Relaxed structures from a DFT study of Pt on Cu's site at the 1/2⟨110⟩ 60° dislocation in Cu (Fm-3m)

They can include metastable forms and reference structures, such as a clean host or a free molecule. Learned potentials proposed many of the starting structures, and made any amorphous part.

The defect in the dipole's cell (Cu629Pt), relaxed in PBEsol with the first 423 atoms held:
630
Lattice="38.3183 0 -0.6299 1.134 24.7042 0.6525 0 0 7.559" pbc="T T T"
Cu 37.302 9.267 -0.253
Cu 19.851 2.97 -0.183
Cu 34.447 11.239 -0.177
Cu 31.819 0.883 -0.057
Cu 24.316 2.868 -0.147
Cu 28.772 2.868 -0.083
Cu 25.798 4.902 -0.086
Cu 21.376 4.965 -0.121
Cu 16.905 5.121 -0.135
Cu 22.924 6.986 -0.073
Cu 27.272 6.958 -0.053
Cu 31.613 7.018 -0.056
Cu 18.603 7.118 -0.092
Cu 35.933 7.139 -0.117
Cu 33.022 9.123 -0.106
Cu 36.321 1.027 0.007
Cu 33.232 2.956 -0.027
Cu 37.722 3.107 0.033
Cu 30.205 4.933 -0.049
Cu 34.618 5.036 -0.019
Cu 1.882 7.311 0.271
Cu 34.638 21.572 0.59
Cu 36.044 23.65 0.636
Cu 2.519 1.179 0.718
Cu 0.779 5.183 0.729
Cu 37.773 19.651 0.664
Cu 39.147 21.733 0.676
Cu 3.948 3.23 0.837
Cu 36.519 17.538 0.844
Cu 7.054 1.239 0.867
Cu 38.01 13.446 0.908
Cu 16.083 1.089 0.986
Cu 11.574 1.232 0.953
Cu 8.514 3.272 1.002
Cu 5.376 5.264 1.049
Cu 36.582 11.314 0.997
Cu 35.155 15.408 1.004
Cu 22.087 2.905 1.091
Cu 26.544 2.857 1.143
Cu 17.604 3.058 1.067
Cu 13.071 3.241 1.051
Cu 19.151 5.034 1.129
Cu 14.624 5.216 1.125
Cu 9.965 5.306 1.124
Cu 38.073 7.225 1.056
Cu 35.164 9.186 1.094
Cu 33.741 13.292 1.095
Cu 29.57 0.842 1.157
Cu 34.068 0.947 1.237
Cu 31.001 2.902 1.207
Cu 23.59 4.921 1.154
Cu 28.002 4.907 1.194
Cu 32.408 4.977 1.225
Cu 20.756 7.04 1.176
Cu 25.098 6.959 1.198
Cu 29.444 6.98 1.209
Cu 33.777 7.071 1.185
Cu 16.478 7.215 1.163
Cu 8.213 7.37 1.197
Cu 12.332 7.409 1.169
Cu 30.876 9.075 1.191
Cu 13.807 9.441 1.219
Cu 9.595 9.493 1.25
Cu 32.311 11.181 1.15
Cu 35.471 3.026 1.258
Cu 36.843 5.107 1.274
Cu 5.38 9.435 1.33
Cu 6.79 11.538 1.327
Cu 15.279 11.455 1.26
Cu 11.032 11.574 1.276
Cu 8.23 13.638 1.325
Cu 12.496 13.624 1.302
Cu 9.696 15.72 1.333
Cu 13.987 15.659 1.337
Cu 6.839 17.767 1.347
Cu 3.883 19.775 1.335
Cu 2.234 23.81 1.326
Cu 4.005 7.338 1.35
Cu 2.533 11.462 1.442
Cu 3.964 13.57 1.393
Cu 1.111 15.571 1.445
Cu 5.401 15.675 1.358
Cu 2.503 17.683 1.365
Cu 11.186 17.778 1.36
Cu 8.288 19.837 1.367
Cu 12.703 19.811 1.406
Cu 5.296 21.849 1.355
Cu 9.753 21.882 1.421
Cu 6.732 23.905 1.412
Cu 1.119 9.351 1.524
Cu 14.21 21.822 1.469
Cu 15.713 23.815 1.548
Cu 11.227 23.913 1.505
Cu 0.26 1.11 1.93
Cu 35.528 19.575 1.856
Cu 36.899 21.653 1.904
Cu 33.785 23.576 1.852
Cu 38.3 23.733 1.927
Cu 1.669 3.186 1.986
Cu 38.663 17.619 2.031
Cu 4.785 1.219 2.052
Cu 9.318 1.248 2.18
Cu 13.827 1.177 2.232
Cu 6.231 3.251 2.2
Cu 3.078 5.236 2.17
Cu 38.716 11.397 2.162
Cu 37.29 15.494 2.156
Cu 34.39 17.446 2.242
Cu 19.851 2.97 2.336
Cu 15.343 3.156 2.32
Cu 10.794 3.279 2.294
Cu 37.302 9.267 2.267
Cu 34.447 11.239 2.343
Cu 35.876 13.363 2.262
Cu 24.316 2.868 2.373
Cu 28.772 2.868 2.437
Cu 25.798 4.902 2.434
Cu 21.376 4.965 2.399
Cu 16.905 5.121 2.384
Cu 7.662 5.286 2.365
Cu 12.299 5.29 2.387
Cu 22.924 6.986 2.447
Cu 18.603 7.118 2.427
Cu 35.933 7.139 2.403
Cu 14.389 7.326 2.424
Cu 10.282 7.41 2.438
Cu 33.022 9.123 2.414
Cu 31.819 0.883 2.463
Cu 36.321 1.027 2.526
Cu 33.232 2.956 2.492
Cu 30.205 4.933 2.47
Cu 34.618 5.036 2.501
Cu 27.272 6.958 2.466
Cu 31.613 7.018 2.463
Cu 6.117 7.343 2.503
Cu 15.915 9.339 2.473
Cu 7.49 9.461 2.54
Cu 11.7 9.499 2.49
Cu 13.156 11.537 2.525
Cu 37.722 3.107 2.552
Cu 4.665 11.505 2.634
Cu 8.911 11.566 2.556
Cu 6.098 13.609 2.611
Cu 10.362 13.648 2.569
Cu 7.548 15.706 2.6
Cu 11.843 15.705 2.593
Cu 4.669 17.732 2.61
Cu 13.359 17.744 2.632
Cu 9.011 17.784 2.611
Cu 1.675 19.72 2.579
Cu 6.086 19.815 2.609
Cu 10.493 19.836 2.647
Cu 3.066 21.799 2.589
Cu 7.524 21.876 2.647
Cu 4.482 23.87 2.623
Cu 3.256 9.406 2.669
Cu 1.828 13.517 2.715
Cu 3.254 15.63 2.651
Cu 11.98 21.866 2.709
Cu 8.982 23.918 2.724
Cu 1.882 7.311 2.79
Cu 13.468 23.881 2.791
Cu 34.638 21.572 3.11
Cu 2.519 1.179 3.238
Cu 0.779 5.183 3.249
Cu 37.773 19.651 3.183
Cu 39.147 21.733 3.195
Cu 36.044 23.65 3.156
Cu 7.054 1.239 3.387
Cu 3.948 3.23 3.357
Cu 38.01 13.446 3.427
Cu 36.519 17.538 3.364
Cu 16.083 1.089 3.505
Cu 11.574 1.232 3.472
Cu 8.514 3.272 3.521
Cu 36.582 11.314 3.517
Cu 35.155 15.408 3.524
Cu 22.087 2.905 3.61
Cu 17.604 3.058 3.587
Cu 13.071 3.241 3.571
Cu 19.151 5.034 3.649
Cu 14.624 5.216 3.644
Cu 5.376 5.264 3.569
Cu 9.965 5.306 3.644
Cu 38.073 7.225 3.576
Cu 35.164 9.186 3.614
Cu 33.741 13.292 3.615
Cu 29.57 0.842 3.676
Cu 26.544 2.857 3.662
Cu 31.001 2.902 3.727
Cu 23.59 4.921 3.674
Cu 28.002 4.907 3.713
Cu 32.408 4.977 3.744
Cu 20.756 7.04 3.696
Cu 25.098 6.959 3.718
Cu 29.444 6.98 3.729
Cu 33.777 7.071 3.705
Cu 16.478 7.215 3.683
Cu 8.213 7.37 3.717
Cu 12.332 7.409 3.689
Cu 30.876 9.075 3.711
Cu 13.807 9.441 3.739
Cu 32.311 11.181 3.669
Cu 34.068 0.947 3.757
Cu 35.471 3.026 3.777
Cu 36.843 5.107 3.793
Cu 5.38 9.435 3.849
Cu 9.595 9.493 3.769
Cu 6.79 11.538 3.847
Cu 15.279 11.455 3.779
Cu 11.032 11.574 3.796
Cu 8.23 13.638 3.844
Cu 12.496 13.624 3.822
Cu 2.234 23.81 3.846
Cu 4.005 7.338 3.87
Cu 3.964 13.57 3.913
Cu 5.401 15.675 3.878
Cu 9.696 15.72 3.853
Cu 13.987 15.659 3.857
Cu 2.503 17.683 3.885
Cu 6.839 17.767 3.866
Cu 11.186 17.778 3.88
Cu 3.883 19.775 3.854
Cu 8.288 19.837 3.887
Cu 12.703 19.811 3.925
Cu 5.296 21.849 3.875
Cu 9.753 21.882 3.941
Cu 6.732 23.905 3.932
Cu 1.119 9.351 4.043
Cu 2.533 11.462 3.961
Cu 1.111 15.571 3.965
Cu 14.21 21.822 3.989
Cu 11.227 23.913 4.024
Cu 15.713 23.815 4.068
Cu 0.26 1.11 4.449
Cu 35.528 19.575 4.376
Cu 36.899 21.653 4.424
Cu 33.785 23.576 4.372
Cu 38.3 23.733 4.447
Cu 1.669 3.186 4.505
Cu 38.663 17.619 4.55
Cu 4.785 1.219 4.571
Cu 9.318 1.248 4.7
Cu 6.231 3.251 4.719
Cu 3.078 5.236 4.69
Cu 38.716 11.397 4.681
Cu 37.29 15.494 4.676
Cu 13.827 1.177 4.751
Cu 15.343 3.156 4.84
Cu 10.794 3.279 4.814
Cu 37.302 9.267 4.786
Cu 35.876 13.363 4.781
Cu 34.39 17.446 4.762
Cu 24.316 2.868 4.892
Cu 19.851 2.97 4.856
Cu 21.376 4.965 4.919
Cu 16.905 5.121 4.904
Cu 7.662 5.286 4.885
Cu 12.299 5.29 4.907
Cu 18.603 7.118 4.947
Cu 35.933 7.139 4.922
Cu 14.389 7.326 4.943
Cu 33.022 9.123 4.934
Cu 34.447 11.239 4.862
Cu 31.819 0.883 4.982
Cu 36.321 1.027 5.046
Cu 28.772 2.868 4.956
Cu 33.232 2.956 5.012
Cu 25.798 4.902 4.953
Cu 30.205 4.933 4.99
Cu 34.618 5.036 5.02
Cu 22.924 6.986 4.966
Cu 27.272 6.958 4.986
Cu 31.613 7.018 4.983
Cu 6.117 7.343 5.022
Cu 10.282 7.41 4.958
Cu 15.915 9.339 4.992
Cu 11.7 9.499 5.01
Cu 13.156 11.537 5.045
Cu 37.722 3.107 5.072
Cu 7.49 9.461 5.06
Cu 8.911 11.566 5.076
Cu 6.098 13.609 5.131
Cu 10.362 13.648 5.089
Cu 7.548 15.706 5.12
Cu 11.843 15.705 5.113
Cu 4.669 17.732 5.129
Cu 9.011 17.784 5.13
Cu 1.675 19.72 5.099
Cu 6.086 19.815 5.129
Cu 3.066 21.799 5.109
Cu 4.482 23.87 5.142
Cu 3.256 9.406 5.188
Cu 4.665 11.505 5.153
Cu 1.828 13.517 5.234
Cu 3.254 15.63 5.17
Cu 13.359 17.744 5.151
Cu 10.493 19.836 5.167
Cu 7.524 21.876 5.167
Cu 11.98 21.866 5.229
Cu 8.982 23.918 5.244
Cu 1.882 7.311 5.31
Cu 13.468 23.881 5.311
Cu 34.638 21.571 5.63
Cu 37.773 19.651 5.703
Cu 39.147 21.733 5.715
Cu 36.044 23.65 5.675
Cu 2.519 1.179 5.758
Cu 0.779 5.183 5.768
Cu 7.054 1.239 5.907
Cu 3.948 3.23 5.877
Cu 38.01 13.446 5.947
Cu 36.519 17.538 5.883
Cu 16.083 1.089 6.025
Cu 11.574 1.232 5.992
Cu 8.514 3.272 6.041
Cu 36.582 11.314 6.036
Cu 35.155 15.408 6.043
Cu 22.087 2.905 6.13
Cu 17.604 3.058 6.107
Cu 13.071 3.241 6.09
Cu 5.376 5.264 6.088
Cu 38.073 7.225 6.096
Cu 35.164 9.186 6.133
Cu 33.741 13.292 6.134
Cu 29.57 0.842 6.196
Cu 26.544 2.857 6.182
Cu 31.001 2.902 6.247
Cu 23.59 4.921 6.194
Cu 28.002 4.907 6.233
Cu 19.151 5.034 6.168
Cu 14.624 5.216 6.164
Cu 9.965 5.306 6.164
Cu 20.756 7.04 6.215
Cu 25.098 6.959 6.237
Cu 29.444 6.98 6.249
Cu 33.777 7.071 6.224
Cu 16.478 7.215 6.202
Cu 8.213 7.37 6.236
Cu 12.332 7.409 6.209
Cu 30.876 9.075 6.231
Cu 32.311 11.181 6.189
Cu 34.068 0.947 6.277
Cu 35.471 3.026 6.297
Cu 32.408 4.977 6.264
Cu 36.843 5.107 6.313
Cu 13.807 9.441 6.258
Cu 9.595 9.493 6.289
Cu 15.279 11.455 6.299
Cu 11.032 11.574 6.316
Cu 12.496 13.624 6.342
Cu 4.005 7.338 6.389
Cu 5.38 9.435 6.369
Cu 6.79 11.538 6.367
Cu 3.964 13.57 6.433
Cu 8.23 13.638 6.364
Cu 5.401 15.675 6.397
Cu 9.696 15.72 6.373
Cu 13.987 15.659 6.377
Cu 2.503 17.683 6.404
Cu 6.839 17.767 6.386
Cu 11.186 17.778 6.4
Cu 3.883 19.775 6.374
Cu 8.288 19.837 6.406
Cu 12.703 19.811 6.445
Cu 5.296 21.849 6.395
Cu 2.234 23.81 6.365
Cu 2.533 11.462 6.481
Cu 1.111 15.571 6.484
Cu 14.21 21.822 6.509
Cu 9.753 21.882 6.461
Cu 6.732 23.905 6.452
Cu 11.227 23.913 6.544
Cu 1.119 9.351 6.563
Cu 15.713 23.815 6.588
Cu 35.528 19.575 6.895
Cu 36.899 21.653 6.944
Cu 33.785 23.576 6.892
Cu 0.26 1.11 6.969
Cu 1.669 3.186 7.025
Cu 38.3 23.733 6.966
Cu 4.785 1.219 7.091
Cu 38.663 17.619 7.07
Cu 9.318 1.248 7.22
Cu 6.231 3.251 7.239
Cu 3.078 5.236 7.209
Cu 38.716 11.397 7.201
Cu 37.29 15.494 7.196
Cu 13.827 1.177 7.271
Cu 10.794 3.279 7.334
Cu 35.876 13.363 7.301
Cu 34.39 17.446 7.281
Cu 15.343 3.156 7.359
Cu 7.662 5.286 7.405
Cu 12.299 5.29 7.426
Cu 6.117 7.343 7.542
Cu 14.389 7.326 7.463
Cu 10.282 7.41 7.478
Cu 15.915 9.339 7.512
Cu 11.7 9.499 7.53
Cu 7.49 9.461 7.58
Cu 13.156 11.537 7.565
Cu 8.911 11.566 7.595
Cu 10.362 13.648 7.61
Cu 7.548 15.706 7.64
Cu 11.843 15.705 7.633
Cu 4.669 17.732 7.649
Cu 1.675 19.72 7.619
Cu 6.086 19.815 7.648
Cu 3.066 21.799 7.628
Cu 3.256 9.406 7.708
Cu 4.665 11.505 7.673
Cu 6.098 13.609 7.651
Cu 3.254 15.63 7.69
Cu 13.359 17.744 7.671
Cu 9.011 17.784 7.651
Cu 10.493 19.836 7.686
Cu 7.524 21.876 7.688
Cu 11.98 21.866 7.75
Cu 4.482 23.87 7.662
Cu 1.828 13.517 7.754
Cu 8.982 23.918 7.763
Cu 13.468 23.881 7.83
Cu 18.336 0.993 -0.264
Cu 27.323 0.825 -0.155
Cu 22.831 0.854 -0.229
Cu 30.177 11.137 -0.064
Cu 31.61 13.242 -0.092
Cu 24.433 9.027 -0.036
Cu 28.73 9.038 -0.048
Cu 20.151 9.134 -0.046
Cu 25.912 11.086 -0.016
Cu 21.645 11.156 -0.005
Cu 23.115 13.181 0.031
Cu 27.362 13.172 -0.006
Cu 28.784 15.282 0.006
Cu 30.164 17.398 0.033
Cu 24.579 15.21 0.075
Cu 26.035 17.319 0.145
Cu 21.795 17.386 0.164
Cu 24.028 19.522 0.199
Cu 28.649 19.456 0.198
Cu 25.531 21.481 0.271
Cu 22.471 23.56 0.325
Cu 33.24 19.515 0.433
Cu 30.08 21.492 0.377
Cu 26.995 23.5 0.389
Cu 31.523 23.529 0.524
Cu 20.585 0.913 1.008
Cu 25.076 0.826 1.061
Cu 26.582 9.019 1.222
Cu 22.289 9.066 1.22
Cu 18.028 9.23 1.212
Cu 28.045 11.103 1.225
Cu 29.484 13.205 1.219
Cu 30.896 15.309 1.209
Cu 32.272 17.403 1.166
Cu 23.778 11.104 1.254
Cu 19.52 11.245 1.255
Cu 25.243 13.157 1.279
Cu 20.994 13.262 1.294
Cu 16.75 13.466 1.299
Cu 26.686 15.238 1.306
Cu 22.461 15.285 1.336
Cu 18.233 15.479 1.344
Cu 23.917 17.356 1.411
Cu 28.081 17.372 1.359
Cu 19.751 17.494 1.403
Cu 15.515 17.685 1.382
Cu 26.357 19.444 1.435
Cu 21.694 19.515 1.435
Cu 17.151 19.687 1.428
Cu 30.939 19.482 1.528
Cu 23.233 21.515 1.51
Cu 18.7 21.659 1.489
Cu 27.802 21.475 1.567
Cu 24.733 23.513 1.612
Cu 20.218 23.631 1.571
Cu 32.363 21.517 1.748
Cu 29.256 23.506 1.706
Cu 22.832 0.855 2.29
Cu 18.337 0.992 2.256
Cu 27.322 0.824 2.364
Cu 31.609 13.243 2.428
Cu 33.02 15.344 2.382
Cu 24.434 9.026 2.483
Cu 28.73 9.039 2.472
Cu 20.152 9.136 2.474
Cu 25.913 11.087 2.504
Cu 30.177 11.137 2.456
Cu 21.647 11.162 2.514
Cu 17.399 11.349 2.516
Cu 23.118 13.196 2.548
Cu 27.366 13.169 2.515
Cu 28.79 15.278 2.526
Cu 18.872 13.36 2.557
Cu 14.626 13.56 2.56
Cu 24.572 15.247 2.581
Cu 20.349 15.372 2.6
Cu 16.114 15.581 2.601
Cu 25.993 17.336 2.633
Cu 30.172 17.398 2.554
Cu 21.844 17.393 2.652
Cu 17.646 17.599 2.651
Cu 24.029 19.477 2.69
Cu 28.657 19.461 2.717
Cu 19.403 19.599 2.692
Cu 14.92 19.762 2.68
Cu 16.449 21.751 2.742
Cu 25.521 21.471 2.791
Cu 20.961 21.57 2.757
Cu 22.47 23.566 2.843
Cu 17.963 23.725 2.821
Cu 30.083 21.494 2.896
Cu 26.991 23.496 2.909
Cu 33.24 19.515 2.952
Cu 31.524 23.529 3.044
Cu 20.585 0.912 3.529
Cu 25.076 0.827 3.581
Cu 26.583 9.019 3.741
Cu 22.289 9.067 3.738
Cu 18.028 9.229 3.731
Cu 28.045 11.103 3.747
Cu 29.484 13.205 3.741
Cu 30.896 15.309 3.732
Cu 32.273 17.403 3.689
Cu 23.779 11.107 3.77
Cu 19.52 11.244 3.775
Cu 25.242 13.163 3.794
Cu 20.993 13.261 3.814
Cu 16.75 13.466 3.818
Cu 26.685 15.242 3.814
Cu 22.46 15.283 3.851
Cu 18.233 15.478 3.861
Cu 23.919 17.352 3.88
Cu 28.079 17.373 3.86
Cu 19.751 17.492 3.905
Cu 15.515 17.685 3.904
Cu 21.699 19.514 3.947
Cu 17.15 19.687 3.949
Cu 26.361 19.444 3.95
Cu 30.938 19.482 4.049
Cu 23.23 21.524 4.017
Cu 18.7 21.658 4.011
Cu 27.805 21.475 4.086
Cu 24.733 23.515 4.13
Cu 20.218 23.63 4.093
Cu 29.258 23.507 4.226
Cu 32.363 21.517 4.268
Cu 22.831 0.854 4.809
Cu 18.336 0.993 4.776
Cu 27.324 0.826 4.885
Cu 31.609 13.242 4.948
Cu 33.021 15.343 4.902
Cu 24.434 9.028 5.002
Cu 28.73 9.038 4.992
Cu 20.151 9.135 4.993
Cu 25.912 11.087 5.022
Cu 30.177 11.137 4.976
Cu 21.646 11.157 5.033
Cu 17.397 11.347 5.036
Cu 27.363 13.173 5.034
Cu 28.783 15.283 5.046
Cu 23.116 13.185 5.065
Cu 18.868 13.355 5.076
Cu 14.626 13.561 5.08
Cu 24.576 15.222 5.088
Cu 20.339 15.36 5.117
Cu 16.116 15.581 5.121
Cu 26.034 17.319 5.119
Cu 21.794 17.378 5.141
Cu 30.163 17.399 5.074
Cu 17.653 17.598 5.17
Cu 24.032 19.534 5.176
Cu 28.649 19.457 5.237
Cu 19.409 19.593 5.211
Cu 14.919 19.762 5.2
Cu 25.536 21.484 5.309
Cu 20.965 21.561 5.279
Cu 16.449 21.75 5.262
Cu 17.963 23.725 5.341
Cu 30.08 21.493 5.416
Cu 26.998 23.501 5.429
Cu 22.471 23.561 5.365
Cu 33.24 19.515 5.473
Cu 31.524 23.529 5.563
Cu 20.585 0.911 6.048
Cu 25.076 0.828 6.101
Cu 30.895 15.309 6.25
Cu 32.271 17.403 6.207
Cu 26.582 9.019 6.261
Cu 22.288 9.065 6.258
Cu 18.027 9.228 6.251
Cu 23.777 11.103 6.291
Cu 28.045 11.104 6.265
Cu 19.519 11.242 6.294
Cu 25.242 13.155 6.314
Cu 29.484 13.206 6.259
Cu 20.99 13.255 6.333
Cu 16.75 13.466 6.338
Cu 26.681 15.24 6.34
Cu 22.446 15.256 6.372
Cu 18.232 15.478 6.382
Pt 23.915 17.373 6.426
Cu 28.071 17.373 6.389
Cu 19.755 17.49 6.433
Cu 15.516 17.685 6.423
Cu 26.343 19.427 6.472
Cu 21.712 19.496 6.469
Cu 17.151 19.687 6.468
Cu 23.234 21.516 6.544
Cu 18.701 21.657 6.53
Cu 30.936 19.482 6.568
Cu 27.797 21.468 6.605
Cu 20.217 23.63 6.611
Cu 24.733 23.514 6.65
Cu 29.255 23.503 6.746
Cu 32.362 21.517 6.787
Cu 33.021 15.343 7.421
Cu 17.398 11.347 7.556
Cu 18.869 13.356 7.597
Cu 14.626 13.56 7.6
Cu 20.34 15.363 7.641
Cu 16.116 15.581 7.641
Cu 17.653 17.598 7.69
Cu 19.41 19.593 7.729
Cu 14.92 19.762 7.719
Cu 20.965 21.563 7.793
Cu 16.449 21.75 7.781
Cu 17.963 23.725 7.86
